Relaxed structures: P-4m2 AlInP2(100) [zincblende (110)] on Pca21 HfO2(110)

3 cells of AlInP2(100) on 2 of HfO2(110), with [011] along [1-10]; the film is strained by +4.2% and +2.6% in the plane and −1.9% along its normal. The learned potential PET-MAD placed the film on the substrate, for up to three pairs of terminations. DFT then relaxed up to 6 Å on each side of the interface, with the rest of the substrate held and the rest of the film rigid, and the same atoms of each slab alone.

The interface (15 Al, 40 Hf, 15 In, 80 O and 30 P atoms), relaxed in r2SCAN+rVV10:
180
Lattice="0 7.2403 0 -10.0742 0 0 0 0 50.4" pbc="T T F"
O -8.86 3.314 7.02
O -3.823 3.314 7.02
O -6.673 0.472 7.052
O -1.636 0.472 7.052
O -6.254 3.242 7.196
O -1.217 3.242 7.196
Hf -5.096 1.577 7.497
Hf -0.059 1.577 7.497
Hf -10.042 4.904 7.464
Hf -5.005 4.904 7.464
O -9.226 6.813 7.543
O -4.189 6.813 7.543
O -6.809 5.319 8.355
O -1.772 5.319 8.355
Hf -7.547 3.36 8.773
Hf -2.51 3.36 8.773
Hf -7.533 7.155 8.796
Hf -2.496 7.155 8.796
O -8.802 1.675 9.122
O -3.765 1.675 9.122
O -6.259 1.631 9.231
O -1.222 1.631 9.231
O -9.323 4.509 9.224
O -4.286 4.509 9.224
O -6.851 3.944 10.644
O -1.814 3.944 10.644
O -8.816 6.786 10.597
O -3.778 6.786 10.597
O -6.296 6.698 10.738
O -1.259 6.698 10.738
Hf -10.053 1.244 10.91
Hf -5.016 1.244 10.91
Hf -5.059 5.037 11.057
Hf -0.022 5.037 11.057
O -9.371 3.073 11.506
O -4.334 3.073 11.506
O -6.862 1.577 11.95
O -1.824 1.577 11.95
Hf -7.553 6.875 12.456
Hf -2.515 6.875 12.456
Hf -7.553 3.377 12.584
Hf -2.515 3.377 12.584
O -8.813 5.201 12.729
O -3.776 5.201 12.729
O -9.38 0.687 12.804
O -4.343 0.687 12.804
O -6.295 5.086 12.84
O -1.258 5.086 12.84
O -8.813 3.036 14.245
O -3.776 3.036 14.245
O -6.862 0.195 14.28
O -1.824 0.195 14.28
O -6.295 2.921 14.355
O -1.258 2.921 14.355
Hf -10.071 4.745 14.501
Hf -5.034 4.745 14.501
Hf -10.071 1.247 14.629
Hf -5.034 1.247 14.629
O -9.38 6.545 15.135
O -4.343 6.545 15.135
O -6.862 5.05 15.567
O -1.824 5.05 15.567
Hf -7.553 3.107 16.073
Hf -2.515 3.107 16.073
Hf -7.553 6.85 16.201
Hf -2.515 6.85 16.201
O -8.813 1.434 16.347
O -3.776 1.434 16.347
O -9.38 4.16 16.422
O -4.343 4.16 16.422
O -6.295 1.319 16.457
O -1.258 1.319 16.457
O -6.862 3.668 17.898
O -1.824 3.668 17.898
O -8.813 6.509 17.862
O -3.776 6.509 17.862
O -6.295 6.394 17.973
O -1.258 6.394 17.973
Hf -10.071 0.978 18.118
Hf -5.034 0.978 18.118
Hf -10.071 4.721 18.246
Hf -5.034 4.721 18.246
O -4.338 2.759 18.712
O -9.375 2.792 18.778
O -1.855 1.251 19.133
O -6.8 1.311 19.26
Hf -2.529 3.06 19.744
Hf -7.518 6.597 19.724
Hf -2.555 6.578 19.699
Hf -7.584 3.075 19.862
O -3.776 4.875 19.931
O -8.804 4.97 19.902
O -9.245 0.516 20.05
O -1.277 4.794 20.015
O -4.366 0.368 20.123
O -6.269 4.66 20.167
O -1.168 2.603 21.366
O -3.727 2.704 21.442
O -1.638 7.007 21.451
O -8.787 3.071 21.639
Hf -0.089 4.577 21.62
O -6.826 6.964 21.584
Hf -9.934 1.033 21.911
O -6.241 2.51 21.932
Hf -4.996 4.339 21.861
Hf -5.105 0.753 22.031
O -9.399 6.273 22.327
O -4.128 6.076 22.372
O -1.634 4.626 22.903
Hf -2.425 2.65 23.034
O -6.637 4.764 23.033
O -8.408 1.212 23.214
Hf -2.406 6.63 23.341
O -3.642 1.021 23.442
Hf -7.59 3.035 23.536
Hf -7.762 6.438 23.531
O -1.147 1.114 23.578
O -3.998 3.682 23.791
O -6.075 0.152 24.117
O -8.963 4.38 24.256
Al -3.867 3.571 25.567
P -6.121 2.847 25.748
Al -9.81 5.07 25.728
P -2.202 5.377 25.683
Al -6.437 0.521 25.833
P -8.807 7.177 25.861
P -2.595 1.964 27.322
In -10.066 1.564 27.468
In -3.152 6.702 27.639
P -9.282 3.995 27.736
P -5.706 6.535 27.691
In -6.77 4.179 27.779
P -9.112 0.325 29.52
Al -6.647 0.49 29.55
Al -3.251 2.917 29.482
P -5.686 2.749 29.577
P -2.357 5.213 29.562
Al -10.039 5.302 29.583
In -9.999 1.711 31.511
P -2.502 1.772 31.511
In -6.641 4.125 31.511
P -9.218 4.186 31.511
In -3.283 6.538 31.511
P -5.86 6.599 31.511
P -9.069 0.359 33.473
Al -6.641 0.498 33.473
P -5.711 2.772 33.473
Al -3.283 2.912 33.473
P -2.353 5.186 33.473
Al -9.999 5.325 33.473
In -9.999 1.711 35.435
P -2.502 1.772 35.435
In -6.641 4.125 35.435
P -9.218 4.186 35.435
In -3.283 6.538 35.435
P -5.86 6.599 35.435
P -9.069 0.359 37.397
Al -6.641 0.498 37.397
P -5.711 2.772 37.397
Al -3.283 2.912 37.397
P -2.353 5.186 37.397
Al -9.999 5.325 37.397
In -10 1.727 39.33
In -6.642 4.14 39.33
In -3.284 6.554 39.33
P -2.515 1.805 39.367
P -9.231 4.218 39.367
P -5.873 6.632 39.367
P -9.08 0.376 41.354
Al -6.655 0.522 41.373
P -5.722 2.789 41.354
Al -3.297 2.936 41.373
P -2.364 5.203 41.354
Al -10.013 5.349 41.373
In -0.159 2.067 42.83
In -6.875 4.48 42.83
In -3.517 6.893 42.83
P -2.591 1.913 43.39
P -9.307 4.326 43.39
P -5.949 6.74 43.39

The strained slab of P-4m2 AlInP2(100) [zincblende (110)] alone (15 Al, 15 In and 30 P atoms), relaxed in r2SCAN+rVV10:
60
Lattice="0 7.2403 0 -10.0742 0 0 0 0 32" pbc="T T F"
P -9.132 0.412 7.032
P -5.774 2.825 7.033
P -2.415 5.239 7.033
Al -6.867 0.795 7.663
Al -3.509 3.209 7.664
Al -0.151 5.622 7.662
In -10.001 1.709 9.071
In -6.643 4.123 9.071
In -3.285 6.536 9.071
P -2.492 1.754 9.206
P -9.208 4.167 9.204
P -5.85 6.582 9.205
P -9.088 0.375 11.105
P -5.73 2.789 11.105
P -2.372 5.203 11.105
Al -6.653 0.511 11.154
Al -3.295 2.925 11.154
Al -10.011 5.338 11.153
In -10 1.711 13.088
P -2.503 1.771 13.089
In -6.642 4.124 13.088
P -9.219 4.185 13.089
In -3.284 6.538 13.088
P -5.861 6.598 13.089
P -9.069 0.358 15.051
Al -6.642 0.497 15.051
P -5.711 2.772 15.051
Al -3.284 2.911 15.051
P -2.353 5.185 15.051
Al -10 5.324 15.051
In -10 1.711 17.012
P -2.503 1.771 17.012
In -6.642 4.124 17.012
P -9.219 4.185 17.012
In -3.284 6.538 17.012
P -5.861 6.598 17.012
P -9.069 0.358 18.974
Al -6.642 0.497 18.974
P -5.711 2.772 18.974
Al -3.284 2.911 18.974
P -2.353 5.185 18.974
Al -10 5.324 18.974
In -10 1.726 20.907
P -2.515 1.804 20.945
In -6.642 4.139 20.907
P -9.231 4.217 20.945
P -5.873 6.631 20.945
In -3.284 6.553 20.907
P -9.081 0.375 22.932
Al -6.655 0.521 22.95
P -5.723 2.789 22.932
Al -3.297 2.935 22.95
P -2.364 5.202 22.932
Al -10.014 5.348 22.95
In -0.16 2.066 24.407
In -6.876 4.479 24.407
In -3.518 6.893 24.407
P -2.592 1.912 24.968
P -9.308 4.325 24.968
P -5.95 6.739 24.968

The interface (15 Al, 40 Hf, 15 In, 80 O and 30 P atoms), relaxed in r2SCAN+rVV10:
180
Lattice="0 7.2403 0 -10.0742 0 0 0 0 50.4" pbc="T T F"
O -7.279 5.448 6.554
O -2.242 5.448 6.554
Hf -7.733 3.586 7.32
Hf -2.696 3.586 7.32
O -8.729 1.646 7.441
O -6.272 1.599 7.439
O -3.692 1.646 7.441
O -1.235 1.599 7.439
Hf -7.48 7.216 7.488
Hf -2.443 7.216 7.488
O -9.501 4.338 7.6
O -4.464 4.338 7.6
O -8.838 6.777 8.942
O -3.801 6.777 8.942
O -6.934 4.017 9.026
O -1.897 4.017 9.026
Hf -10.068 1.331 9.064
Hf -5.031 1.331 9.064
O -6.289 6.713 9.095
O -1.252 6.713 9.095
Hf -10.07 5.002 9.382
Hf -5.033 5.002 9.382
O -9.409 3.06 9.903
O -4.372 3.06 9.903
O -6.886 1.602 10.258
O -1.849 1.602 10.258
Hf -7.582 6.926 10.84
Hf -2.545 6.926 10.84
Hf -7.568 3.368 10.971
Hf -2.531 3.368 10.971
O -9.385 0.696 11.147
O -4.348 0.696 11.147
O -8.808 5.207 11.094
O -3.771 5.207 11.094
O -6.296 5.075 11.196
O -1.259 5.075 11.196
O -6.862 0.195 12.644
O -1.824 0.195 12.644
O -8.813 3.036 12.609
O -3.776 3.036 12.609
O -6.295 2.921 12.719
O -1.258 2.921 12.719
Hf -10.071 4.745 12.865
Hf -5.034 4.745 12.865
Hf -10.071 1.247 12.992
Hf -5.034 1.247 12.992
O -9.38 6.545 13.499
O -4.343 6.545 13.499
O -6.862 5.05 13.931
O -1.824 5.05 13.931
Hf -7.553 3.107 14.437
Hf -2.515 3.107 14.437
Hf -7.553 6.85 14.565
Hf -2.515 6.85 14.565
O -8.813 1.434 14.71
O -3.776 1.434 14.71
O -6.295 1.319 14.821
O -1.258 1.319 14.821
O -9.38 4.16 14.785
O -4.343 4.16 14.785
O -8.813 6.509 16.226
O -3.776 6.509 16.226
O -6.862 3.668 16.261
O -1.824 3.668 16.261
O -6.295 6.394 16.336
O -1.258 6.394 16.336
Hf -10.071 0.978 16.482
Hf -5.034 0.978 16.482
Hf -10.071 4.721 16.61
Hf -5.034 4.721 16.61
O -9.38 2.778 17.116
O -4.343 2.778 17.116
O -6.862 1.283 17.548
O -1.824 1.283 17.548
Hf -7.553 6.581 18.054
Hf -2.515 6.581 18.054
Hf -7.553 3.083 18.182
Hf -2.515 3.083 18.182
O -8.813 4.907 18.328
O -3.776 4.907 18.328
O -9.38 0.393 18.403
O -4.343 0.393 18.403
O -6.295 4.792 18.438
O -1.258 4.792 18.438
O -8.814 2.714 19.793
O -6.285 2.657 19.915
O -3.775 2.787 19.855
O -1.858 7.126 19.868
O -6.843 7.167 19.887
O -1.265 2.583 20.1
Hf -10.061 4.414 20.106
Hf -5.026 4.437 20.085
Hf -0.012 0.873 20.245
Hf -5.018 1.026 20.197
O -9.319 6.185 20.646
O -4.402 6.288 20.725
O -6.717 4.761 21.255
O -1.743 4.766 21.329
Hf -7.599 2.772 21.618
Hf -2.664 6.486 21.75
Hf -7.562 6.605 21.819
O -8.798 1.079 21.869
O -3.758 1.255 21.949
Hf -2.336 2.841 21.914
O -9.369 3.748 21.945
O -6.252 1.154 22.074
O -1.228 0.669 22.188
O -4.197 3.935 22.199
O -8.946 5.945 23.271
O -7.258 3.563 23.443
O -6.23 6.327 23.443
O -1.228 3.048 23.523
O -3.517 6.513 23.548
Hf -4.948 0.67 23.599
Hf -5.49 4.457 23.639
Hf -0.125 0.179 23.868
Hf -9.616 4.136 23.931
O -8.703 1.065 24.659
O -5.134 2.396 24.703
O -0.878 5.548 24.703
P -4.587 5.287 26.041
P -1.437 0.874 26.086
Al -2.07 5.818 26.058
P -8.162 3.503 26.198
Al -5.678 3.116 26.299
Al -9.069 1.309 26.368
In -5.619 6.773 27.96
In -2.298 2.204 28.058
P -1.5 4.647 28.077
P -8.176 7.132 28.083
P -4.858 2.011 28.174
In -9.031 4.713 28.186
P -1.35 0.812 30.01
P -4.722 5.567 30.026
Al -2.289 5.769 30.03
Al -8.979 0.97 30.059
P -8.069 3.241 30.054
Al -5.653 3.3 30.052
In -2.276 2.147 32.003
P -4.853 2.208 32.003
In -8.992 4.561 32.003
P -1.495 4.622 32.003
P -8.211 7.035 32.003
In -5.634 6.974 32.003
P -1.345 0.795 33.965
Al -8.992 0.934 33.965
P -8.061 3.208 33.965
Al -5.634 3.347 33.965
P -4.703 5.622 33.965
Al -2.276 5.761 33.965
In -2.276 2.147 35.926
P -4.853 2.208 35.926
In -8.992 4.561 35.926
P -1.495 4.622 35.926
P -8.211 7.035 35.926
In -5.634 6.974 35.926
P -1.345 0.795 37.889
Al -8.992 0.934 37.889
P -8.061 3.208 37.889
Al -5.634 3.347 37.889
P -4.703 5.622 37.889
Al -2.276 5.761 37.889
In -2.276 2.163 39.821
In -8.992 4.576 39.821
In -5.634 6.989 39.821
P -4.865 2.241 39.859
P -1.507 4.654 39.859
P -8.223 7.067 39.859
P -1.357 0.812 41.846
P -8.073 3.225 41.846
P -4.715 5.639 41.846
Al -9.006 0.958 41.864
Al -5.648 3.372 41.864
Al -2.289 5.785 41.864
In -5.868 0.089 43.322
In -2.51 2.502 43.322
In -9.226 4.916 43.322
P -4.942 2.349 43.882
P -1.584 4.762 43.882
P -8.3 7.176 43.882

The interface (15 Al, 40 Hf, 15 In, 80 O and 30 P atoms), relaxed in r2SCAN+rVV10:
180
Lattice="0 7.2403 0 -10.0742 0 0 0 0 50.4" pbc="T T F"
O -6.673 0.472 6.943
O -1.636 0.472 6.943
O -8.86 3.314 6.911
O -3.823 3.314 6.911
O -6.254 3.242 7.087
O -1.217 3.242 7.087
Hf -5.096 1.577 7.388
Hf -0.059 1.577 7.388
Hf -10.042 4.904 7.354
Hf -5.005 4.904 7.354
O -9.226 6.813 7.434
O -4.189 6.813 7.434
O -6.809 5.319 8.246
O -1.772 5.319 8.246
Hf -7.547 3.36 8.664
Hf -2.51 3.36 8.664
Hf -7.533 7.155 8.687
Hf -2.496 7.155 8.687
O -8.802 1.675 9.013
O -3.765 1.675 9.013
O -6.259 1.631 9.122
O -1.222 1.631 9.122
O -9.323 4.509 9.114
O -4.286 4.509 9.114
O -6.851 3.944 10.535
O -1.814 3.944 10.535
O -8.816 6.786 10.488
O -3.778 6.786 10.488
O -6.296 6.698 10.629
O -1.259 6.698 10.629
Hf -10.053 1.244 10.8
Hf -5.016 1.244 10.8
Hf -5.059 5.037 10.947
Hf -0.022 5.037 10.947
O -9.371 3.073 11.396
O -4.334 3.073 11.396
O -6.862 1.577 11.841
O -1.824 1.577 11.841
Hf -7.553 6.875 12.347
Hf -2.515 6.875 12.347
Hf -7.553 3.377 12.474
Hf -2.515 3.377 12.474
O -8.813 5.201 12.62
O -3.776 5.201 12.62
O -9.38 0.687 12.695
O -4.343 0.687 12.695
O -6.295 5.086 12.73
O -1.258 5.086 12.73
O -8.813 3.036 14.136
O -3.776 3.036 14.136
O -6.862 0.195 14.171
O -1.824 0.195 14.171
O -6.295 2.921 14.246
O -1.258 2.921 14.246
Hf -10.071 4.745 14.392
Hf -5.034 4.745 14.392
Hf -10.071 1.247 14.519
Hf -5.034 1.247 14.519
O -9.38 6.545 15.025
O -4.343 6.545 15.025
O -6.862 5.05 15.458
O -1.824 5.05 15.458
Hf -7.553 3.107 15.964
Hf -2.515 3.107 15.964
Hf -7.553 6.85 16.092
Hf -2.515 6.85 16.092
O -8.813 1.434 16.237
O -3.776 1.434 16.237
O -6.295 1.319 16.348
O -1.258 1.319 16.348
O -9.38 4.16 16.312
O -4.343 4.16 16.312
O -6.862 3.668 17.788
O -1.824 3.668 17.788
O -8.813 6.509 17.753
O -3.776 6.509 17.753
O -6.295 6.394 17.863
O -1.258 6.394 17.863
Hf -10.071 0.978 18.009
Hf -5.034 0.978 18.009
Hf -10.071 4.721 18.136
Hf -5.034 4.721 18.136
O -4.335 2.761 18.6
O -9.378 2.793 18.665
O -1.853 1.254 19.033
O -6.817 1.306 19.129
Hf -2.519 3.069 19.632
Hf -7.528 6.588 19.59
Hf -2.563 6.581 19.589
Hf -7.565 3.08 19.74
O -3.768 4.866 19.826
O -8.81 4.964 19.808
O -9.27 0.509 19.936
O -1.269 4.811 19.941
O -4.392 0.347 19.994
O -6.27 4.685 20.036
O -1.18 2.64 21.283
O -3.732 2.653 21.298
O -1.683 7.047 21.358
O -8.783 3.038 21.506
O -6.866 6.97 21.456
Hf -0.071 4.565 21.563
O -6.264 2.524 21.733
Hf -4.963 4.342 21.743
Hf -9.961 1.049 21.79
Hf -5.118 0.759 21.928
O -4.118 6.107 22.235
O -9.425 6.31 22.198
Hf -2.471 2.664 22.918
O -1.619 4.646 22.887
O -6.597 4.779 22.906
O -8.469 1.216 23.139
Hf -2.418 6.646 23.228
Hf -7.572 3.009 23.34
Hf -7.746 6.437 23.344
O -3.663 1.03 23.369
O -1.178 1.116 23.477
O -4.068 3.691 23.566
O -6.121 0.269 23.847
O -8.927 4.385 23.924
In -3.813 3.388 25.744
P -2.381 5.478 25.731
P -8.997 0.068 25.802
P -6.251 2.932 25.771
In -9.934 4.995 25.798
In -6.473 0.46 25.982
P -2.417 1.562 27.365
Al -10.004 1.367 27.528
P -9.135 3.633 27.731
P -5.591 6.159 27.717
Al -3.188 6.508 27.684
Al -6.761 3.962 27.782
In -3.22 2.758 29.519
In -6.662 0.346 29.601
P -9.251 0.372 29.592
P -5.824 2.806 29.633
In -10.026 5.148 29.607
P -2.495 5.271 29.61
P -2.356 1.407 31.556
Al -10.002 1.545 31.556
P -9.072 3.82 31.556
Al -6.644 3.959 31.556
P -5.714 6.233 31.556
Al -3.286 6.372 31.556
In -6.644 0.345 33.518
P -9.221 0.406 33.518
P -5.863 2.82 33.518
In -3.286 2.759 33.518
In -10.002 5.172 33.518
P -2.505 5.233 33.518
P -2.356 1.407 35.48
Al -10.002 1.545 35.48
P -9.072 3.82 35.48
Al -6.644 3.959 35.48
P -5.714 6.233 35.48
Al -3.286 6.372 35.48
In -6.644 0.345 37.441
P -9.221 0.406 37.441
P -5.863 2.82 37.441
In -3.286 2.759 37.441
In -10.002 5.172 37.441
P -2.505 5.233 37.441
P -2.375 1.425 39.428
Al -10.013 1.557 39.379
P -9.091 3.838 39.428
Al -6.655 3.971 39.379
P -5.733 6.252 39.428
Al -3.297 6.384 39.379
P -9.208 0.39 41.33
P -5.85 2.804 41.33
P -2.492 5.217 41.33
In -6.64 0.342 41.463
In -3.282 2.755 41.463
In -9.998 5.169 41.463
Al -0.144 1.848 42.876
Al -6.861 4.261 42.876
Al -3.503 6.675 42.876
P -2.41 1.467 43.504
P -9.126 3.88 43.504
P -5.768 6.293 43.504

The strained slab of P-4m2 AlInP2(100) [zincblende (110)] alone (15 Al, 15 In and 30 P atoms), relaxed in r2SCAN+rVV10:
60
Lattice="0 7.2403 0 -10.0742 0 0 0 0 32" pbc="T T F"
P -9.292 0.534 7.031
P -5.935 2.947 7.031
P -2.577 5.361 7.031
In -6.857 0.683 7.581
In -3.499 3.096 7.58
In -0.141 5.51 7.581
Al -9.993 1.545 9.046
Al -6.635 3.958 9.046
Al -3.277 6.373 9.046
P -2.35 1.407 9.063
P -9.067 3.821 9.063
P -5.709 6.233 9.064
P -9.216 0.432 11.055
In -6.63 0.355 11.073
P -5.858 2.845 11.055
In -3.272 2.768 11.073
In -9.989 5.182 11.073
P -2.501 5.259 11.054
P -2.342 1.407 13.022
Al -9.989 1.546 13.022
P -9.058 3.82 13.022
Al -6.63 3.959 13.022
P -5.7 6.234 13.022
Al -3.272 6.373 13.022
In -6.63 0.346 14.983
P -9.208 0.407 14.984
P -5.85 2.82 14.984
In -3.272 2.759 14.983
In -9.989 5.173 14.983
P -2.492 5.234 14.984
P -2.342 1.407 16.946
Al -9.989 1.546 16.946
P -9.058 3.82 16.946
Al -6.63 3.959 16.946
P -5.7 6.234 16.946
Al -3.272 6.373 16.946
In -6.63 0.346 18.907
P -9.208 0.407 18.907
P -5.85 2.82 18.907
In -3.272 2.759 18.907
In -9.989 5.173 18.907
P -2.492 5.234 18.907
Al -9.999 1.558 20.845
Al -6.641 3.971 20.845
Al -3.283 6.385 20.845
P -2.361 1.425 20.894
P -9.077 3.839 20.894
P -5.719 6.252 20.894
P -9.194 0.39 22.796
P -5.836 2.804 22.796
P -2.478 5.217 22.796
In -6.627 0.342 22.929
In -3.269 2.756 22.929
In -9.985 5.169 22.929
Al -0.131 1.849 24.342
Al -6.847 4.262 24.342
Al -3.489 6.675 24.342
P -2.396 1.467 24.97
P -9.112 3.88 24.97
P -5.754 6.294 24.97
